Relaxed crystal structures

CaY2S4 (Pnma), relaxed in HSE06:
{"group": "Pnma", "cell": {"a": 12.99, "b": 3.892, "c": 13.112}, "sites": [["Ca", "4c", 0.1296, 0.25, 0.0817], ["Y", "4c", 0.3539, 0.25, 0.2966], ["Y", "4c", 0.3916, 0.25, 0.917], ["S", "4c", 0.0293, 0.25, 0.8822], ["S", "4c", 0.244, 0.25, 0.474], ["S", "4c", 0.2821, 0.25, 0.7372], ["S", "4c", 0.4674, 0.25, 0.1172]]}

BaY2S4 (Pnma), relaxed in HSE06:
{"group": "Pnma", "cell": {"a": 12.26, "b": 4.036, "c": 14.517}, "sites": [["Ba", "4c", 0.7581, 0.25, 0.6617], ["Y", "4c", 0.4206, 0.25, 0.1015], ["Y", "4c", 0.4335, 0.25, 0.6089], ["S", "4c", 0.2067, 0.25, 0.164], ["S", "4c", 0.124, 0.25, 0.4763], ["S", "4c", 0.523, 0.25, 0.7833], ["S", "4c", 0.4181, 0.25, 0.4232]]}

BaLa2S4 (Pnma), relaxed in HSE06:
{"group": "Pnma", "cell": {"a": 12.082, "b": 4.311, "c": 15.056}, "sites": [["Ba", "4c", 0.7393, 0.25, 0.6564], ["La", "4c", 0.4355, 0.25, 0.1103], ["La", "4c", 0.3999, 0.25, 0.602], ["S", "4c", 0.223, 0.25, 0.1862], ["S", "4c", 0.1467, 0.25, 0.4899], ["S", "4c", 0.4987, 0.25, 0.782], ["S", "4c", 0.4373, 0.25, 0.4156]]}

BaLu2S4 (Pnma), relaxed in HSE06:
{"group": "Pnma", "cell": {"a": 12.169, "b": 3.975, "c": 14.318}, "sites": [["Ba", "4c", 0.7587, 0.25, 0.6628], ["Lu", "4c", 0.4206, 0.25, 0.1009], ["Lu", "4c", 0.4354, 0.25, 0.6087], ["S", "4c", 0.206, 0.25, 0.1589], ["S", "4c", 0.1218, 0.25, 0.4763], ["S", "4c", 0.5243, 0.25, 0.7832], ["S", "4c", 0.4181, 0.25, 0.4241]]}

La2MgS4 (Pnma), relaxed in HSE06:
{"group": "Pnma", "cell": {"a": 14.151, "b": 8.4, "c": 6.66}, "sites": [["La", "4a", 0, 0, 0], ["La", "4c", 0.2729, 0.25, -0.0125], ["Mg", "4c", 0.0974, 0.25, 0.419], ["S", "4c", 0.0915, 0.25, 0.7801], ["S", "4c", 0.4382, 0.25, 0.2367], ["S", "8d", 0.17, 0.0225, 0.2437]]}

RaAc2S4 (Pnma), relaxed in HSE06:
{"group": "Pnma", "cell": {"a": 12.439, "b": 4.474, "c": 15.491}, "sites": [["Ra", "4c", 0.7362, 0.25, 0.6548], ["Ac", "4c", 0.4376, 0.25, 0.112], ["Ac", "4c", 0.3974, 0.25, 0.6028], ["S", "4c", 0.2249, 0.25, 0.1885], ["S", "4c", 0.1477, 0.25, 0.4925], ["S", "4c", 0.4954, 0.25, 0.7817], ["S", "4c", 0.4399, 0.25, 0.4152]]}

Ac2MgS4 (Pnma), relaxed in HSE06:
{"group": "Pnma", "cell": {"a": 14.621, "b": 8.679, "c": 6.765}, "sites": [["Ac", "4a", 0, 0, 0], ["Ac", "4c", 0.2735, 0.25, -0.0122], ["Mg", "4c", 0.0969, 0.25, 0.4191], ["S", "4c", 0.0922, 0.25, 0.7758], ["S", "4c", 0.4416, 0.25, 0.2312], ["S", "8d", 0.1686, 0.0282, 0.25]]}

Ac2S3 (Ia-3), no spin, relaxed in HSE06:
{"group": "Ia-3", "cell": {"a": 13.884}, "sites": [["Ac", "8b", 0.25, 0.25, 0.25], ["Ac", "24d", -0.0385, 0, 0.25], ["S", "48e", 0.3904, 0.1538, 0.3813]]}

CaLu2S4 (Pnma), relaxed in HSE06:
{"group": "Pnma", "cell": {"a": 12.262, "b": 7.87, "c": 6.837}, "sites": [["Lu", "4a", 0, 0, 0], ["Lu", "4c", 0.2823, 0.25, -0.0457], ["Ca", "4c", 0.1694, 0.25, 0.4428], ["S", "4c", 0.0761, 0.25, 0.7952], ["S", "4c", 0.4439, 0.25, 0.2279], ["S", "8d", 0.1959, -0.0109, 0.1692]]}

Ac2MgS4 (Ama2), relaxed in r2SCAN:
{"group": "Ama2", "cell": {"a": 9.968, "b": 10.386, "c": 7.281}, "sites": [["Ac", "4a", 0, 0, 0], ["Ac", "4b", 0.25, 0.1864, 0.5374], ["Mg", "4b", 0.25, 0.2779, 0.0237], ["S", "8c", 0.051, 0.2649, 0.8245], ["S", "4b", 0.25, 0.442, 0.2565], ["S", "4b", 0.25, 0.0622, 0.1894]]}

Ac2MgSe4 (Pnma), relaxed in HSE06:
{"group": "Pnma", "cell": {"a": 15.211, "b": 9.017, "c": 7.075}, "sites": [["Ac", "4a", 0, 0, 0], ["Ac", "4c", 0.2716, 0.25, -0.0127], ["Mg", "4c", 0.0957, 0.25, 0.4141], ["Se", "4c", 0.0914, 0.25, 0.7735], ["Se", "4c", 0.4386, 0.25, 0.234], ["Se", "8d", 0.1694, 0.0252, 0.2473]]}

Ac2MgS4 (Fddd), relaxed in r2SCAN:
{"group": "Fddd", "origin": 2, "cell": {"a": 8.398, "b": 15.004, "c": 13.361}, "sites": [["Mg", "8a", 0.125, 0.125, 0.125], ["Ac", "16g", 0.125, 0.125, 0.4295], ["S", "32h", -0.0494, 0.056, 0.2489]]}

Lu2MgS4 (Fd-3m), relaxed in HSE06:
{"group": "Fd-3m", "origin": 2, "cell": {"a": 10.977}, "sites": [["Mg", "8a", 0.125, 0.125, 0.125], ["Lu", "16d", 0.5, 0.5, 0.5], ["S", "32e", 0.2556, 0.2556, 0.2556]]}
